Relaxed structures: Sr4MgZnSb4

Biaxial strain was applied to Sr4MgZnSb4 in the (001) plane. Positive strain is tensile. Indices refer to the conventional cell of the ordered crystal (Cm). The atoms and the rest of the lattice relaxed, so that the only stress is the imposed one.

Sr4MgZnSb4 (Cm), relaxed in r2SCAN (VASP):
{"group": "Cm", "cell": {"a": 17.733, "b": 4.72, "c": 7.98, "beta": 91.05}, "sites": [["Mg", "2a", 0.4068, 0, 0.1564], ["Sb", "2a", 0.0655, 0.5, 0.296], ["Sb", "2a", 0.1652, 0, 0.7365], ["Sb", "2a", 0.3298, 0.5, 0.2407], ["Sb", "2a", 0.4365, 0, 0.7902], ["Sr", "2a", 0.0307, 0, 0.0017], ["Sr", "2a", 0.2047, 0, 0.3321], ["Sr", "2a", 0.295, 0.5, 0.8252], ["Sr", "2a", 0.4747, 0.5, 0.5063], ["Zn", "2a", 0.091, 0.5, 0.6505]]}

Sr4MgZnSb4 (Cm), -1.5% biaxial strain in the (001) plane, relaxed in r2SCAN (VASP):
{"group": "Cm", "cell": {"a": 17.467, "b": 4.649, "c": 8.12, "beta": 91.17}, "sites": [["Mg", "2a", 0.4077, 0, 0.1531], ["Sb", "2a", 0.0653, 0.5, 0.2971], ["Sb", "2a", 0.1655, 0, 0.7324], ["Sb", "2a", 0.329, 0.5, 0.2352], ["Sb", "2a", 0.4368, 0, 0.7906], ["Sr", "2a", 0.0337, 0, 0.0016], ["Sr", "2a", 0.2054, 0, 0.3392], ["Sr", "2a", 0.2946, 0.5, 0.8311], ["Sr", "2a", 0.472, 0.5, 0.5051], ["Zn", "2a", 0.09, 0.5, 0.6503]]}

Sr4MgZnSb4 (Cm), -1.5% biaxial strain in the (001) plane, relaxed in PBEsol (VASP):
{"group": "Cm", "cell": {"a": 17.248, "b": 4.622, "c": 7.987, "beta": 91.39}, "sites": [["Mg", "2a", 0.4077, 0, 0.1533], ["Sb", "2a", 0.0668, 0.5, 0.2972], ["Sb", "2a", 0.1658, 0, 0.7346], ["Sb", "2a", 0.3279, 0.5, 0.2365], ["Sb", "2a", 0.4361, 0, 0.7878], ["Sr", "2a", 0.0329, 0, 0.002], ["Sr", "2a", 0.206, 0, 0.3392], ["Sr", "2a", 0.2944, 0.5, 0.8289], ["Sr", "2a", 0.473, 0.5, 0.5042], ["Zn", "2a", 0.0894, 0.5, 0.6519]]}

Sr4MgZnSb4 (Cm), -0.75% biaxial strain in the (001) plane, relaxed in r2SCAN (VASP):
{"group": "Cm", "cell": {"a": 17.6, "b": 4.684, "c": 8.051, "beta": 91.1}, "sites": [["Mg", "2a", 0.0926, 0.5, 0.8452], ["Sb", "2a", 0.0634, 0.5, 0.2096], ["Sb", "2a", 0.1705, 0, 0.7622], ["Sb", "2a", 0.3347, 0.5, 0.2658], ["Sb", "2a", 0.4345, 0, 0.7034], ["Sr", "2a", 0.0266, 0, 0.4944], ["Sr", "2a", 0.2053, 0, 0.1717], ["Sr", "2a", 0.2948, 0.5, 0.6643], ["Sr", "2a", 0.4678, 0.5, 0.9984], ["Zn", "2a", 0.4099, 0, 0.3492]]}

Sr4MgZnSb4 (Cm), -0.75% biaxial strain in the (001) plane, relaxed in PBEsol (VASP):
{"group": "Cm", "cell": {"a": 17.379, "b": 4.658, "c": 7.907, "beta": 91.3}, "sites": [["Mg", "2a", 0.4073, 0, 0.1555], ["Sb", "2a", 0.067, 0.5, 0.2964], ["Sb", "2a", 0.1657, 0, 0.7367], ["Sb", "2a", 0.3284, 0.5, 0.2395], ["Sb", "2a", 0.436, 0, 0.7873], ["Sr", "2a", 0.0312, 0, 0.0019], ["Sr", "2a", 0.2055, 0, 0.3348], ["Sr", "2a", 0.2946, 0.5, 0.8255], ["Sr", "2a", 0.4746, 0.5, 0.5046], ["Zn", "2a", 0.0898, 0.5, 0.6532]]}

Sr4MgZnSb4 (Cm), +0.75% biaxial strain in the (001) plane, relaxed in r2SCAN (VASP):
{"group": "Cm", "cell": {"a": 17.866, "b": 4.755, "c": 7.908, "beta": 91.02}, "sites": [["Mg", "2a", 0.4064, 0, 0.1581], ["Sb", "2a", 0.0655, 0.5, 0.2957], ["Sb", "2a", 0.1651, 0, 0.7387], ["Sb", "2a", 0.3301, 0.5, 0.2433], ["Sb", "2a", 0.4364, 0, 0.79], ["Sr", "2a", 0.0294, 0, 0.0018], ["Sr", "2a", 0.2044, 0, 0.3284], ["Sr", "2a", 0.2953, 0.5, 0.8217], ["Sr", "2a", 0.476, 0.5, 0.5068], ["Zn", "2a", 0.0914, 0.5, 0.6512]]}

Sr4MgZnSb4 (Cm), +0.75% biaxial strain in the (001) plane, relaxed in PBEsol (VASP):
{"group": "Cm", "cell": {"a": 17.642, "b": 4.728, "c": 7.744, "beta": 91.15}, "sites": [["Mg", "2a", 0.0935, 0.5, 0.8396], ["Sb", "2a", 0.0641, 0.5, 0.2134], ["Sb", "2a", 0.1709, 0, 0.7539], ["Sb", "2a", 0.3345, 0.5, 0.2584], ["Sb", "2a", 0.4329, 0, 0.7051], ["Sr", "2a", 0.0222, 0, 0.4943], ["Sr", "2a", 0.2048, 0, 0.1825], ["Sr", "2a", 0.2954, 0.5, 0.6746], ["Sr", "2a", 0.472, 0.5, 0.9981], ["Zn", "2a", 0.4095, 0, 0.3445]]}

Sr4MgZnSb4 (Cm), +1.5% biaxial strain in the (001) plane, relaxed in r2SCAN (VASP):
{"group": "Cm", "cell": {"a": 17.999, "b": 4.79, "c": 7.831, "beta": 90.99}, "sites": [["Mg", "2a", 0.094, 0.5, 0.84], ["Sb", "2a", 0.0637, 0.5, 0.2103], ["Sb", "2a", 0.1696, 0, 0.754], ["Sb", "2a", 0.335, 0.5, 0.2588], ["Sb", "2a", 0.4344, 0, 0.7047], ["Sr", "2a", 0.0226, 0, 0.4928], ["Sr", "2a", 0.2043, 0, 0.1826], ["Sr", "2a", 0.296, 0.5, 0.6761], ["Sr", "2a", 0.472, 0.5, 0.998], ["Zn", "2a", 0.4085, 0, 0.3472]]}

Sr4MgZnSb4 (Cm), +1.5% biaxial strain in the (001) plane, relaxed in PBEsol (VASP):
{"group": "Cm", "cell": {"a": 17.773, "b": 4.763, "c": 7.66, "beta": 91.09}, "sites": [["Mg", "2a", 0.406, 0, 0.1633], ["Sb", "2a", 0.0671, 0.5, 0.2942], ["Sb", "2a", 0.1655, 0, 0.7442], ["Sb", "2a", 0.3294, 0.5, 0.2496], ["Sb", "2a", 0.4359, 0, 0.7863], ["Sr", "2a", 0.0265, 0, 0.0021], ["Sr", "2a", 0.204, 0, 0.32], ["Sr", "2a", 0.2956, 0.5, 0.8127], ["Sr", "2a", 0.4793, 0.5, 0.5064], ["Zn", "2a", 0.0909, 0.5, 0.6567]]}

Sr4MgZnSb4 (Cm), +1.5% biaxial strain in the (001) plane, other dimensions held, relaxed in r2SCAN (VASP):
{"group": "Cm", "cell": {"a": 17.999, "b": 4.79, "c": 7.98, "beta": 91.07}, "sites": [["Mg", "2a", 0.0935, 0.5, 0.8424], ["Sb", "2a", 0.0633, 0.5, 0.2092], ["Sb", "2a", 0.1695, 0, 0.7576], ["Sb", "2a", 0.3355, 0.5, 0.2625], ["Sb", "2a", 0.4349, 0, 0.7038], ["Sr", "2a", 0.0241, 0, 0.4931], ["Sr", "2a", 0.2046, 0, 0.1764], ["Sr", "2a", 0.2956, 0.5, 0.6699], ["Sr", "2a", 0.4705, 0.5, 0.9986], ["Zn", "2a", 0.4085, 0, 0.3508]]}

Sr4MgZnSb4 (Cm), +1.5% biaxial strain in the (001) plane, other dimensions held, relaxed in PBEsol (VASP):
{"group": "Cm", "cell": {"a": 17.773, "b": 4.763, "c": 7.826, "beta": 91.24}, "sites": [["Mg", "2a", 0.4068, 0, 0.1595], ["Sb", "2a", 0.0666, 0.5, 0.2959], ["Sb", "2a", 0.1648, 0, 0.7398], ["Sb", "2a", 0.3297, 0.5, 0.2442], ["Sb", "2a", 0.4364, 0, 0.7875], ["Sr", "2a", 0.0285, 0, 0.0017], ["Sr", "2a", 0.2048, 0, 0.3275], ["Sr", "2a", 0.2951, 0.5, 0.8197], ["Sr", "2a", 0.4775, 0.5, 0.5058], ["Zn", "2a", 0.09, 0.5, 0.6542]]}
